Relaxed structures from a DFT study of an O vacancy near the interface of SiO2 on 4H-SiC(1-100)

They can include metastable forms and reference structures, such as a clean host or a free molecule. Learned potentials proposed many of the starting structures, and made any amorphous part.

A periodic cell (C80H4O68Si112, charge -1, net moment 1 μB), relaxed in r2SCAN:
264
Lattice="12.3112 0 0 0 10.0772 0 -0.1149 0.7693 25.09" pbc="T T T"
Si 7.627 5.15 0.218
Si 4.53 5.289 0.208
C 7.717 7.065 0.226
C 1.483 7.18 0.228
C 4.585 7.196 0.206
H 3.029 10.025 0.172
Si 10.727 5.156 0.306
Si 1.48 5.292 0.305
C 10.698 7.053 0.276
Si 6.089 2.689 1.143
Si 12.289 2.659 1.148
Si 3.028 2.788 1.115
C 12.282 4.548 1.149
C 6.071 4.575 1.08
C 9.16 4.551 1.149
Si 3.036 7.767 1.141
Si 6.144 7.769 1.091
Si 12.255 7.765 1.127
Si 9.187 2.706 1.234
C 3.029 4.679 1.196
Si 9.197 7.761 1.177
C 3.035 9.636 1.2
C 12.229 9.643 1.186
C 6.162 9.655 1.169
C 9.185 9.658 1.179
Si 1.489 0.201 2.036
Si 4.587 0.206 2.024
C 1.523 2.096 2.024
C 4.545 2.103 2.011
Si 7.662 0.193 2.091
Si 10.72 0.189 2.091
C 7.632 2.09 2.071
C 10.744 2.085 2.075
Si 6.108 5.218 2.893
Si 9.185 5.218 2.923
Si 12.272 5.207 2.931
C 3.042 7.143 2.927
C 6.139 7.118 2.88
C 9.205 7.115 2.938
C 12.267 7.108 2.907
Si 3.039 5.254 2.954
Si 1.51 2.712 3.811
Si 4.567 2.713 3.802
Si 7.651 2.71 3.832
Si 10.743 2.707 3.836
C 1.501 4.602 3.837
C 4.58 4.604 3.816
C 7.647 4.598 3.81
C 10.729 4.595 3.82
Si 7.664 7.74 3.814
Si 10.743 7.737 3.825
Si 1.498 7.751 3.811
Si 4.594 7.756 3.793
C 1.495 9.64 3.817
C 4.591 9.644 3.806
C 7.667 9.628 3.849
C 10.735 9.626 3.85
Si 3.043 0.188 4.697
Si 6.122 0.191 4.708
Si 9.204 0.186 4.734
Si 12.278 0.189 4.72
C 3.039 2.085 4.701
C 6.11 2.085 4.694
C 9.2 2.084 4.72
C 12.282 2.086 4.712
Si 1.502 5.23 5.615
Si 4.588 5.23 5.591
Si 7.662 5.23 5.593
Si 10.74 5.229 5.6
C 1.506 7.125 5.599
C 4.596 7.127 5.578
C 7.672 7.122 5.591
C 10.749 7.12 5.603
Si 3.042 2.709 6.475
Si 6.125 2.708 6.464
Si 9.211 2.709 6.496
Si 12.279 2.71 6.488
C 3.05 4.6 6.498
C 6.122 4.596 6.471
C 9.207 4.599 6.488
C 12.27 4.599 6.502
Si -0.03 7.746 6.501
Si 3.056 7.745 6.482
Si 6.135 7.749 6.474
Si 9.212 7.747 6.491
C -0.027 9.634 6.495
C 3.048 9.634 6.476
C 6.132 9.636 6.479
C 9.216 9.636 6.503
C 4.589 2.082 7.332
C 1.5 2.083 7.365
C 7.665 2.085 7.358
C 10.753 2.092 7.398
Si 1.511 10.265 7.376
Si 4.59 10.263 7.356
Si 7.673 10.267 7.371
Si 10.757 10.27 7.396
Si 6.128 5.227 8.243
C 6.15 7.12 8.242
Si 3.059 5.225 8.289
Si 9.215 5.231 8.273
Si 12.269 5.228 8.289
C -0.029 7.122 8.285
C 3.067 7.12 8.269
C 9.22 7.125 8.267
Si 1.496 2.7 9.14
Si 4.599 2.708 9.091
Si 7.669 2.712 9.132
C 7.662 4.599 9.11
Si 4.63 7.735 9.144
C 4.604 9.62 9.12
C 7.686 9.637 9.139
Si 10.761 2.716 9.193
C 1.497 4.59 9.157
C 4.615 4.597 9.175
C 10.735 4.607 9.217
Si 1.522 7.745 9.158
Si 7.682 7.751 9.151
Si 10.742 7.751 9.185
C 1.516 9.632 9.151
C 10.77 9.64 9.172
C 3.062 2.051 9.928
C 6.115 2.077 9.971
C 9.205 2.084 10.023
Si 3.071 10.23 10.016
Si 6.136 10.268 9.997
Si 9.227 10.277 10.037
C -0.006 2.098 10.114
Si -0.003 10.271 10.085
Si 1.496 5.234 10.932
Si 7.656 5.237 10.865
C 1.533 7.125 10.934
C 4.678 7.116 10.929
C 7.691 7.135 10.931
Si 4.66 5.222 10.998
Si 10.734 5.258 11.032
C 10.73 7.152 10.988
Si 3.054 2.702 11.635
Si 6.077 2.684 11.734
Si 9.226 2.686 11.802
C 3.048 4.589 11.756
C 9.135 4.564 11.789
Si 3.124 7.701 11.777
Si -0.014 7.76 11.82
Si 6.189 7.802 11.836
C 3.094 9.572 11.795
C 6.152 9.676 11.758
C 9.237 9.694 11.812
Si -0.002 2.753 11.941
C -0.031 4.646 11.936
C 6.22 4.557 11.889
Si 9.192 7.82 11.86
C 0.018 9.625 11.872
C 4.53 2.092 12.62
C 7.62 2.116 12.627
C 1.628 2.056 12.664
C 10.748 2.075 12.72
Si 1.599 10.228 12.713
Si 4.611 10.278 12.663
Si 7.67 10.331 12.654
Si 10.788 10.275 12.76
O 8.718 4.93 13.165
O 3.3 6.926 13.223
O 12.241 7.089 13.312
Si 3.004 5.338 13.468
O 6.405 7.486 13.462
O 8.99 7.553 13.48
Si 7.183 4.438 13.577
Si 0.084 5.492 13.643
H 10.681 2.447 13.754
O 7.329 2.814 13.891
O 2.137 2.545 13.956
H 4.659 9.805 14.061
Si 3.779 2.781 14.171
O 1.578 5.261 14.203
O 7.636 9.724 14.161
O 1.83 9.766 14.247
O 4.027 4.413 14.339
Si 7.688 8.096 14.323
O 10.878 9.699 14.267
O 11.389 5.024 14.799
O 6.741 5.07 14.965
O 4.209 2.096 15.541
O 2.96 7.773 15.693
Si 1.884 9.003 15.682
Si 11.325 9.369 15.804
O 7.723 7.858 15.909
O 0.374 8.468 15.901
Si 11.28 4.709 16.406
O 11.659 0.657 16.53
Si 6.196 5.135 16.496
O 5.186 6.406 16.507
O 10.141 8.554 16.501
O 10.766 3.199 16.606
Si 4.091 7.523 16.842
O 2.391 10.024 16.845
Si 4.184 2.824 17.002
O 5.471 3.794 17.037
O 10.129 5.672 17.007
O 0.411 4.944 17.144
Si 8.653 8.503 17.133
O 2.897 3.769 17.201
O 4.754 8.997 17.157
O 0.721 2.392 17.446
O 7.482 5.254 17.436
Si 11.353 1.939 17.521
O 8.191 9.992 17.593
Si 1.381 3.789 17.808
Si 3.705 10.088 17.813
O 4.235 1.532 17.997
Si 8.89 5.756 18.043
O 3.271 7.072 18.169
O 8.664 7.358 18.307
Si 9.229 1.014 18.393
O 11.465 2.242 19.182
O 8.422 2.212 19.333
O 9.212 4.811 19.327
O 3.358 9.47 19.285
O 1.618 4.147 19.391
Si 3.06 7.886 19.549
O 9.784 9.943 19.471
O 1.554 7.729 20.047
Si 8.883 3.489 20.254
O 4.073 7.227 20.627
O 11.342 8.063 20.596
Si 11.447 2.172 20.767
Si 10.508 9.46 20.797
Si 1.212 4.287 20.938
O 0.349 5.672 21.116
Si 0.384 7.296 21.059
O 10.109 2.98 21.197
Si 5.586 7.507 21.155
O 11.467 10.697 21.276
O 0.374 2.988 21.423
O 7.907 4.103 21.43
O 6.415 6.141 21.399
O 2.554 4.252 21.908
O 9.345 9.148 21.898
Si 7.683 5.511 22.188
O 8.939 6.572 22.203
O 0.69 7.847 22.544
O 5.412 8.158 22.623
Si 9.151 7.992 22.987
O 2.93 8.998 23.14
Si 2.789 4.537 23.474
Si 1.399 8.777 23.624
Si 4.453 8.898 23.656
O 0.747 10.282 23.686
O 5.005 10.443 23.721
O 7.386 5.338 23.789
O 4.129 5.446 23.784
O 7.647 0.925 23.867
O 10.486 0.872 23.907
O 1.481 5.414 23.905
O 10.492 8.119 23.932
O 7.841 8.288 23.936
H 10.627 5.483 23.988
Si 11.979 1.042 24.556
Si 6.171 1.106 24.556
Si 9.066 1.223 24.603
O 2.885 3.28 24.556
O -0.091 2.659 24.764
O 5.935 2.714 24.758
O 9.088 2.843 24.824

A periodic cell (C80H4O68Si112, charge +2), relaxed in HSE06:
264
Lattice="12.3112 0 0 0 10.0772 0 -0.1149 0.7693 25.09" pbc="T T T"
C 1.447 7.187 0.227
C 4.555 7.219 0.249
H 3.006 10.023 0.173
Si 7.624 5.139 0.294
Si 1.433 5.31 0.315
Si 4.524 5.361 0.299
C 10.651 7.026 0.302
C 7.672 7.051 0.283
Si 10.697 5.139 0.35
Si 3.031 2.799 1.111
C 6.035 4.56 1.072
C 3.014 4.692 1.148
Si 12.213 7.763 1.138
Si 6.074 2.66 1.15
Si 12.274 2.651 1.158
C 9.142 4.536 1.194
C 12.267 4.54 1.158
Si 2.988 7.778 1.175
Si 6.13 7.773 1.155
Si 9.171 7.752 1.22
C 3.017 9.638 1.202
C 6.145 9.65 1.177
C 9.172 9.65 1.196
C 12.212 9.642 1.192
Si 9.174 2.691 1.26
Si 1.475 0.201 2.048
Si 4.567 0.202 2.039
C 1.524 2.099 2.003
C 4.527 2.1 2.006
Si 7.648 0.188 2.112
Si 10.706 0.184 2.113
C 7.613 2.083 2.077
C 10.736 2.077 2.082
Si 6.085 5.217 2.927
Si 12.255 5.205 2.946
C 3.019 7.142 2.936
C 6.116 7.111 2.911
C 12.245 7.105 2.908
Si 9.172 5.214 2.96
Si 3.025 5.262 2.961
C 9.183 7.108 2.965
Si 1.502 2.708 3.811
Si 4.551 2.706 3.811
Si 7.636 2.702 3.845
Si 10.733 2.703 3.848
C 1.493 4.598 3.824
C 4.557 4.598 3.813
C 7.626 4.591 3.818
C 10.72 4.59 3.831
Si 7.648 7.736 3.845
Si 10.728 7.734 3.845
Si 1.474 7.751 3.825
Si 4.572 7.756 3.817
C 1.481 9.64 3.817
C 4.575 9.642 3.811
C 7.652 9.623 3.859
C 10.723 9.621 3.86
Si 3.029 0.184 4.706
Si 6.107 0.187 4.72
Si 9.193 0.182 4.745
Si 12.268 0.186 4.73
C 3.026 2.08 4.698
C 6.093 2.08 4.693
C 9.189 2.079 4.718
C 12.277 2.082 4.707
Si 1.496 5.227 5.618
Si 4.573 5.227 5.601
Si 7.649 5.225 5.608
Si 10.733 5.225 5.612
C 1.495 7.121 5.601
C 4.582 7.122 5.586
C 7.66 7.116 5.607
C 10.741 7.115 5.611
Si 3.032 2.703 6.478
Si 6.113 2.703 6.468
Si 9.203 2.705 6.498
Si 12.275 2.705 6.489
C 3.04 4.594 6.496
C 6.108 4.591 6.472
C 9.198 4.593 6.487
C 12.267 4.594 6.499
Si 3.044 7.741 6.489
Si 6.124 7.745 6.486
Si 9.205 7.743 6.501
Si 12.274 7.742 6.508
C 3.038 9.629 6.477
C 6.122 9.631 6.482
C 9.21 9.631 6.506
C 12.279 9.63 6.496
C 4.578 2.076 7.33
C 1.493 2.076 7.362
C 7.656 2.08 7.351
C 10.749 2.087 7.392
Si 1.505 10.26 7.379
Si 4.58 10.258 7.359
Si 7.666 10.263 7.37
Si 10.753 10.266 7.397
Si 6.121 5.223 8.245
C 6.144 7.114 8.248
Si 3.055 5.22 8.289
Si 9.211 5.227 8.271
Si 12.268 5.223 8.287
C -0.03 7.116 8.287
C 3.063 7.113 8.271
C 9.217 7.12 8.271
Si 1.495 2.693 9.135
Si 4.592 2.702 9.088
Si 7.664 2.708 9.121
C 7.657 4.595 9.103
Si 4.624 7.728 9.147
Si 7.679 7.747 9.149
C 4.599 9.612 9.12
C 7.686 9.633 9.134
Si 10.761 2.711 9.184
C 1.497 4.583 9.153
C 4.61 4.591 9.175
C 10.734 4.602 9.21
Si 1.521 7.738 9.157
Si 10.742 7.747 9.181
C 1.516 9.624 9.152
C 10.775 9.636 9.171
C 3.058 2.041 9.928
C 6.112 2.071 9.959
C 9.203 2.08 10.005
Si 3.07 10.221 10.016
Si 6.135 10.263 9.983
Si 9.229 10.275 10.021
C -0.003 2.092 10.11
Si 0.005 10.266 10.081
Si 1.502 5.227 10.919
Si 7.658 5.233 10.853
C 1.537 7.116 10.934
C 4.679 7.107 10.935
C 7.694 7.132 10.931
Si 4.66 5.215 10.992
Si 10.732 5.254 11.016
C 10.733 7.148 10.984
Si 3.055 2.69 11.631
Si 6.079 2.679 11.714
C 6.16 9.674 11.743
Si 9.226 2.69 11.773
C 3.05 4.577 11.756
C 9.136 4.568 11.786
Si 3.127 7.685 11.781
Si -0.008 7.753 11.805
Si 6.193 7.802 11.825
Si 9.197 7.819 11.844
C 3.102 9.559 11.801
C 9.247 9.693 11.8
Si 0.01 2.743 11.927
C -0.027 4.639 11.917
C 6.221 4.551 11.878
C 0.036 9.618 11.88
C 4.537 2.086 12.613
C 7.627 2.125 12.607
Si 4.624 10.272 12.649
Si 7.677 10.346 12.615
C 1.638 2.044 12.686
C 10.75 2.077 12.694
Si 1.625 10.217 12.725
Si 10.799 10.286 12.717
O 8.718 4.933 13.147
O 3.288 6.911 13.237
O 12.244 7.087 13.308
Si 7.187 4.423 13.54
Si 3.005 5.318 13.462
O 6.416 7.509 13.464
O 9.002 7.579 13.478
Si 0.101 5.49 13.589
H 10.668 2.447 13.723
O 7.353 2.806 13.864
O 2.145 2.523 13.97
H 4.686 9.805 14.048
O 7.647 9.767 14.137
Si 3.791 2.759 14.163
O 1.571 5.24 14.197
Si 7.696 8.147 14.278
O 1.902 9.769 14.286
O 10.926 9.763 14.265
O 4.008 4.388 14.36
O 11.392 5.031 14.764
O 6.73 5.026 14.947
O 4.243 2.044 15.528
Si 1.978 8.997 15.707
Si 11.402 9.35 15.733
O 2.993 7.729 15.804
O 7.768 7.977 15.892
O 0.448 8.508 15.926
Si 11.329 4.732 16.336
Si 6.195 5.071 16.464
O 5.189 6.33 16.542
O 10.258 8.526 16.476
O 11.633 0.651 16.564
O 10.895 3.163 16.554
Si 4.126 7.445 16.937
O 2.44 9.974 16.945
Si 4.26 2.707 16.999
O 10.18 5.61 17.035
Si 8.765 8.544 17.046
O 5.512 3.723 17.067
O 0.48 4.879 17.055
O 2.926 3.615 17.187
O 4.799 8.905 17.273
Si 11.635 1.997 17.355
O 7.499 5.274 17.38
O 8.512 10.162 17.489
Si 1.506 3.904 17.851
Si 3.751 9.982 17.93
O 4.296 1.436 18.036
O 0.723 2.463 17.962
Si 8.88 5.8 17.98
O 8.716 7.415 18.231
O 3.373 6.951 18.301
Si 9.038 0.94 18.759
O 10.712 1.695 18.774
O 8.241 2.262 19.267
O 1.778 4.476 19.337
O 9.134 4.847 19.287
O 3.417 9.31 19.406
Si 3.007 7.739 19.658
O 9.381 9.83 19.745
O 1.427 7.7 19.965
Si 8.754 3.569 20.196
Si 11.277 2.049 20.469
O 11.226 8.014 20.625
O 0.258 2.94 20.717
Si 1.123 4.329 20.793
O 10.038 2.92 20.947
O 3.701 6.882 20.89
Si 10.382 9.361 20.915
O 0.231 5.654 21.104
Si 0.314 7.29 21.052
O 11.401 10.646 21.065
O 7.873 4.107 21.43
O 6.051 5.787 21.655
O 2.312 4.109 21.902
Si 4.73 6.571 22.078
O 8.647 6.639 22.126
O 9.304 9.16 22.07
Si 7.529 5.456 22.269
O 0.685 7.868 22.503
O 5.205 7.964 22.684
Si 8.991 7.948 23.063
O 2.892 9.046 23.188
Si 2.652 4.547 23.412
O 4.012 5.652 23.414
Si 1.355 8.792 23.636
Si 4.409 8.916 23.713
O 0.677 10.279 23.655
O 5.074 10.39 23.67
O 7.656 0.922 23.877
O 10.471 0.877 23.905
O 7.412 5.283 23.869
O 1.421 5.456 23.889
H 10.576 5.466 24.028
O 10.354 8.004 23.965
O 7.693 8.255 23.993
O 2.974 3.393 24.508
Si 11.953 1.045 24.58
Si 6.184 1.086 24.567
Si 9.062 1.222 24.635
O -0.089 2.659 24.758
O 5.918 2.69 24.757
O 9.084 2.839 24.842

A periodic cell (C80H4O68Si112, charge +1, net moment 1 μB), relaxed in HSE06:
264
Lattice="12.3112 0 0 0 10.0772 0 -0.1149 0.7693 25.09" pbc="T T T"
C 7.682 7.075 0.243
C 1.456 7.207 0.219
C 4.559 7.242 0.243
H 3.008 10.04 0.17
Si 7.632 5.16 0.266
Si 10.701 5.166 0.322
Si 1.442 5.33 0.307
Si 4.529 5.379 0.257
C 10.654 7.056 0.258
Si 6.08 2.686 1.141
Si 12.277 2.672 1.148
Si 3.038 2.821 1.107
C 6.042 4.585 1.057
C 12.268 4.563 1.144
C 3.023 4.713 1.142
Si 6.137 7.791 1.133
Si 12.216 7.783 1.116
Si 9.18 2.713 1.249
C 9.15 4.559 1.179
Si 2.995 7.796 1.166
Si 9.176 7.771 1.19
C 3.021 9.657 1.2
C 6.15 9.669 1.17
C 9.174 9.67 1.188
C 12.215 9.662 1.185
Si 1.476 0.219 2.04
Si 4.573 0.219 2.032
C 1.527 2.119 1.996
C 4.534 2.119 2.001
Si 7.653 0.206 2.103
Si 10.709 0.201 2.103
C 7.618 2.103 2.069
C 10.74 2.095 2.076
Si 6.089 5.232 2.908
Si 9.176 5.23 2.943
Si 12.256 5.221 2.932
Si 3.029 5.277 2.949
C 6.122 7.127 2.895
C 9.187 7.125 2.943
C 12.245 7.121 2.892
C 3.021 7.158 2.929
Si 1.504 2.722 3.804
Si 4.554 2.72 3.804
Si 7.639 2.717 3.837
Si 10.735 2.716 3.841
C 1.495 4.613 3.814
C 4.561 4.613 3.803
C 7.63 4.606 3.806
C 10.722 4.604 3.821
Si 7.652 7.749 3.829
Si 10.729 7.747 3.83
Si 1.474 7.764 3.813
Si 4.576 7.768 3.805
C 1.482 9.653 3.812
C 4.578 9.655 3.805
C 7.654 9.637 3.851
C 10.725 9.634 3.853
Si 3.029 0.195 4.701
Si 6.11 0.198 4.715
Si 9.194 0.193 4.739
Si 12.268 0.197 4.725
C 3.028 2.092 4.692
C 6.096 2.092 4.687
C 9.191 2.09 4.713
C 12.278 2.094 4.701
Si 1.495 5.236 5.608
Si 4.574 5.236 5.591
Si 7.649 5.234 5.596
Si 10.733 5.234 5.602
C 1.492 7.13 5.591
C 4.582 7.131 5.576
C 7.661 7.126 5.594
C 10.74 7.124 5.599
Si 3.031 2.71 6.473
Si 6.113 2.709 6.463
Si 9.203 2.711 6.494
Si 12.274 2.712 6.484
C 3.039 4.602 6.487
C 6.108 4.598 6.462
C 9.198 4.6 6.478
C 12.266 4.601 6.492
Si 3.042 7.747 6.481
Si 9.205 7.749 6.492
Si 12.271 7.748 6.502
Si 6.124 7.751 6.477
C 3.036 9.636 6.473
C 6.121 9.638 6.478
C 9.209 9.638 6.502
C 12.277 9.637 6.493
C 4.577 2.08 7.324
C 7.655 2.084 7.346
C 1.492 2.082 7.359
C 10.748 2.091 7.389
Si 1.502 10.264 7.38
Si 4.579 10.262 7.357
Si 7.666 10.268 7.369
Si 10.751 10.27 7.398
Si 6.119 5.225 8.236
C 6.142 7.117 8.237
Si 3.05 5.222 8.282
Si 9.209 5.229 8.264
Si 12.265 5.225 8.283
C -0.034 7.118 8.28
C 3.057 7.116 8.262
C 9.215 7.122 8.261
Si 1.491 2.693 9.135
Si 4.589 2.701 9.085
Si 7.661 2.707 9.12
C 1.492 4.584 9.148
C 7.655 4.594 9.092
Si 4.62 7.728 9.139
Si 7.677 7.747 9.142
C 4.594 9.613 9.119
C 7.684 9.633 9.134
Si 10.757 2.71 9.184
C 4.606 4.59 9.164
C 10.731 4.602 9.204
Si 1.516 7.738 9.156
Si 10.738 7.746 9.18
C 1.508 9.625 9.155
C 10.769 9.636 9.174
C 3.054 2.04 9.924
C 6.107 2.067 9.955
C 9.198 2.077 10.006
Si 3.063 10.219 10.021
Si 6.131 10.26 9.985
Si 9.225 10.272 10.034
C -0.009 2.09 10.109
Si -0.004 10.263 10.094
Si 7.654 5.228 10.843
Si 1.495 5.223 10.919
C 1.531 7.114 10.931
C 4.672 7.102 10.92
C 7.69 7.127 10.917
Si 4.655 5.208 10.982
Si 10.728 5.248 11.015
C 10.727 7.143 10.979
Si 3.046 2.681 11.632
Si 6.073 2.667 11.715
C 3.045 4.571 11.747
C 6.152 9.667 11.744
Si 9.219 2.678 11.778
C 9.129 4.558 11.776
Si -0.017 7.749 11.809
Si 3.124 7.682 11.777
Si 6.186 7.794 11.811
Si 9.19 7.813 11.844
C 3.091 9.554 11.806
C 9.242 9.688 11.816
Si 0.002 2.737 11.931
C 6.217 4.541 11.861
C -0.033 4.633 11.918
C 0.02 9.613 11.896
C 4.528 2.078 12.613
C 7.617 2.108 12.616
Si 7.667 10.322 12.642
C 1.628 2.029 12.686
C 10.742 2.076 12.7
Si 4.616 10.264 12.653
Si 1.61 10.195 12.752
Si 10.789 10.282 12.767
O 8.71 4.922 13.133
O 3.299 6.908 13.229
O 12.239 7.08 13.305
O 6.4 7.476 13.434
Si 7.177 4.421 13.527
Si 3.008 5.316 13.454
O 8.991 7.551 13.466
Si 0.096 5.486 13.602
H 10.666 2.458 13.726
O 7.335 2.806 13.86
O 2.133 2.524 13.96
H 4.677 9.798 14.052
Si 3.775 2.756 14.163
O 1.577 5.24 14.181
O 7.628 9.71 14.151
O 4.009 4.383 14.343
Si 7.677 8.083 14.284
O 1.867 9.7 14.298
O 10.908 9.809 14.326
O 11.411 5.033 14.787
O 6.695 5.053 14.9
O 4.187 2.041 15.532
Si 1.891 8.94 15.741
O 2.898 7.65 15.841
Si 11.294 9.401 15.843
O 7.702 7.815 15.872
O 0.34 8.515 15.967
Si 11.405 4.704 16.369
Si 6.223 5.037 16.444
O 10.067 8.634 16.513
O 11.022 3.142 16.564
O 5.164 6.261 16.567
O 11.573 0.638 16.721
Si 4.088 7.385 16.932
Si 4.301 2.713 17
O 5.622 3.634 16.999
O 2.407 9.918 16.951
O 0.572 4.915 17.05
O 10.253 5.574 17.08
Si 8.588 8.433 17.11
O 4.762 8.858 17.21
O 3.111 3.783 17.262
O 7.561 5.189 17.302
Si 11.774 2.021 17.452
O 1.02 2.41 17.62
O 7.958 9.842 17.676
Si 1.606 3.905 17.806
Si 3.747 9.955 17.891
O 4.294 1.41 17.999
Si 8.918 5.675 17.99
O 3.384 6.92 18.331
O 8.682 7.272 18.261
O 11.213 2.037 18.956
Si 8.128 10.573 19.155
O 9.128 4.7 19.274
O 8.153 2.156 19.364
O 1.717 4.356 19.357
O 3.47 9.305 19.389
O 9.577 9.919 19.548
Si 3.036 7.748 19.667
O 1.463 7.743 19.977
Si 8.759 3.433 20.223
Si 11.352 2.093 20.556
O 11.255 8.04 20.596
Si 1.144 4.33 20.85
Si 10.423 9.422 20.818
O 3.727 6.907 20.916
O 10.024 2.858 21.048
Si 0.329 7.322 21.038
O 0.292 2.979 21.072
O 0.288 5.692 21.111
O 11.437 10.658 21.144
O 7.876 4.085 21.434
O 6.072 5.797 21.664
O 2.432 4.209 21.887
O 9.289 9.159 21.945
Si 4.771 6.6 22.083
O 8.666 6.635 22.117
Si 7.564 5.436 22.249
O 0.69 7.894 22.503
O 5.238 7.994 22.694
Si 9.008 7.983 22.993
O 2.905 9.062 23.178
Si 2.691 4.578 23.416
O 4.057 5.695 23.476
Si 1.365 8.815 23.622
Si 4.418 8.941 23.707
O 0.708 10.309 23.669
O 5.074 10.42 23.667
O 7.66 0.944 23.871
O 10.477 0.884 23.907
O 7.427 5.284 23.858
O 1.445 5.471 23.888
O 10.363 8.048 23.921
H 10.583 5.481 24.005
O 7.721 8.288 23.958
O 2.996 3.413 24.508
Si 6.19 1.11 24.559
Si 11.96 1.066 24.566
Si 9.068 1.241 24.623
O -0.087 2.68 24.755
O 5.922 2.712 24.752
O 9.092 2.857 24.835
